Relaxed structures: Ge/Si0.4375Ge0.5625 on Si0.4375Ge0.5625(001)

Each layer is strained to the substrate's lattice, and an alloy is one quasirandom cell.

A superlattice of the two layers (Ge75Si21), relaxed in r2SCAN:
96
Lattice="7.856 0 0 0 7.856 0 0 0 33.7881" pbc="T T T"
Ge 3.928 0.016 0.716
Ge 3.934 3.914 0.698
Ge 7.851 3.935 0.691
Ge 0 7.85 0.701
Ge 1.962 3.93 2.126
Ge 5.894 3.931 2.136
Ge 1.962 7.854 2.141
Ge 5.895 7.854 2.143
Ge 1.962 1.967 3.565
Ge 5.895 1.966 3.568
Ge 1.964 5.889 3.568
Ge 5.892 5.89 3.571
Ge 0.001 1.965 5.001
Ge 3.928 1.964 4.997
Ge 0.001 5.891 5.001
Ge 3.928 5.891 5
Ge 0.001 -0.001 6.432
Ge 3.927 0 6.431
Ge 0 3.928 6.433
Ge 3.928 3.927 6.431
Ge 1.964 0 7.864
Ge 5.892 0 7.864
Ge 1.964 3.927 7.864
Ge 5.892 3.927 7.863
Ge 1.964 1.964 9.295
Ge 5.891 1.964 9.296
Ge 1.964 5.891 9.295
Ge 5.891 5.891 9.296
Ge 0.001 1.964 10.725
Ge 3.927 1.965 10.727
Ge 0.001 5.89 10.727
Ge 3.927 5.889 10.728
Ge 0 0 12.155
Ge 3.928 0 12.154
Ge 0.001 3.926 12.159
Ge 3.926 3.926 12.164
Ge 1.964 0 13.583
Ge 5.891 0 13.583
Ge 1.961 3.926 13.599
Ge 5.895 3.926 13.59
Ge 1.963 1.953 15.026
Ge 5.892 1.959 15.019
Ge 1.959 5.9 15.02
Ge 5.896 5.895 15.012
Ge 3.931 5.896 16.438
Ge 7.852 1.931 16.459
Ge 3.931 1.96 16.455
Ge 7.852 5.92 16.456
Ge 0 3.926 17.852
Ge 3.928 3.936 17.873
Ge 3.953 7.848 17.884
Si 7.833 7.854 17.869
Si 5.925 7.837 19.248
Ge 1.953 3.949 19.295
Ge 5.903 3.949 19.292
Ge 1.931 7.836 19.259
Si 5.928 5.933 20.633
Ge 5.901 1.922 20.667
Ge 1.956 1.953 20.7
Si 1.93 5.904 20.663
Si 3.937 1.951 22.042
Ge 3.937 5.907 21.984
Si 7.849 5.927 22.009
Si 7.848 1.932 22.067
Ge 3.928 0.016 23.435
Ge 3.96 3.914 23.405
Ge 7.825 3.944 23.375
Si 7.854 7.842 23.405
Ge 1.951 3.95 24.799
Si 5.906 3.95 24.797
Si 1.93 7.834 24.771
Si 5.924 7.834 24.771
Ge 5.931 1.956 26.146
Si 1.954 5.93 26.145
Si 5.901 5.9 26.117
Ge 1.925 1.924 26.177
Ge 3.936 5.909 27.492
Ge 7.847 5.928 27.523
Si 7.846 1.93 27.581
Ge 3.937 1.951 27.555
Si 7.825 0.012 28.945
Ge -0.001 3.914 28.913
Ge 3.928 3.948 28.938
Ge 3.961 7.839 28.975
Ge 1.928 7.833 30.334
Si 5.927 7.834 30.344
Ge 1.953 3.953 30.358
Ge 5.903 3.953 30.356
Ge 5.897 1.935 31.743
Si 1.927 5.9 31.738
Si 5.931 5.922 31.72
Ge 1.96 1.959 31.765
Si 3.933 1.955 33.119
Si 7.852 1.96 33.129
Ge 3.933 5.904 33.064
Si 7.853 5.899 33.089
